Relaxed point defects in Ba2CaAs2 (P21/c)

Each is one defect in a periodic cell, named by the atoms that it adds and removes. Nearby atoms may have rearranged, and its site needn't be the most stable one. Unless it was free, the lattice is the bulk crystal's, which may come from another functional.

One Ca vacancy (As24Ba24Ca11), relaxed in r2SCAN+rVV10:
59
Lattice="1.0999 8.4561 -8.2596 8.9681 -16.9122 8.2802 -7.8681 0 -16.5398" pbc="T T T"
As -3.492 3.131 -19.185
As -1.45 -0.793 -18.157
Ca -3.865 0.747 -17.784
Ba -4.7 5.137 -17.031
Ba -0.962 -5.476 -16.046
Ca -2.161 7.683 -15.436
Ca -1.624 -0.78 -15.278
As -3.919 1 -14.923
As 0.767 -7.968 -14.222
As -2.203 5.112 -14.222
As -2.234 -3.224 -13.967
Ca -4.471 -5.052 -13.768
Ba -5.234 -1.331 -13.123
Ba 1.034 -10.881 -12.714
Ba 0.919 -2.355 -12.633
Ba -1.691 -6.949 -12.028
Ba 2.48 -6.113 -11.97
Ba -2.1 1.337 -11.854
Ca -2.564 -3.318 -11.067
As 3.41 -9.041 -10.272
As -0.003 -4.649 -10.253
As 2.656 -0.512 -10.343
As -0.082 3.576 -10.346
As 0.294 -13.141 -10.236
As -4.075 -0.807 -10.072
Ba 0.339 6.383 -8.618
Ba 0.662 -10.265 -8.543
Ba 0.527 -2.036 -8.365
Ba 1.649 1.898 -8.101
Ba 1.805 -15.114 -7.992
Ba 2.435 -6.554 -7.987
Ba -2.006 -5.735 -7.817
As 2.097 4.679 -6.396
As 1.974 -12.276 -6.268
As -0.692 0.465 -6.341
As -0.235 -8.016 -6.202
As 2.195 -3.655 -6.195
As 4.892 -7.426 -6.091
Ca 4.462 -13.427 -5.387
Ca 4.543 -4.874 -5.084
Ba 3.715 -9.905 -4.488
Ba -0.237 -2.293 -4.47
Ba 3.968 -1.311 -4.504
Ba 1.245 2.19 -3.976
Ba 1.195 -6.221 -3.937
Ba 7.294 -7.063 -3.724
Ca 6.616 -11.835 -2.987
Ca 6.848 -3.325 -2.806
As 4.295 -13.437 -2.477
As 4.627 -5.014 -2.226
As 1.572 -0.588 -2.175
As 6.306 -9.346 -1.619
Ca 4.012 -7.587 -1.256
Ba 3.356 -2.805 -0.392
Ba 3.439 -11.144 -0.344
Ba 6.314 -14.124 0.334
Ca 6.232 -9.208 1.289
As 3.902 -7.581 1.632
As 5.775 -11.736 2.529
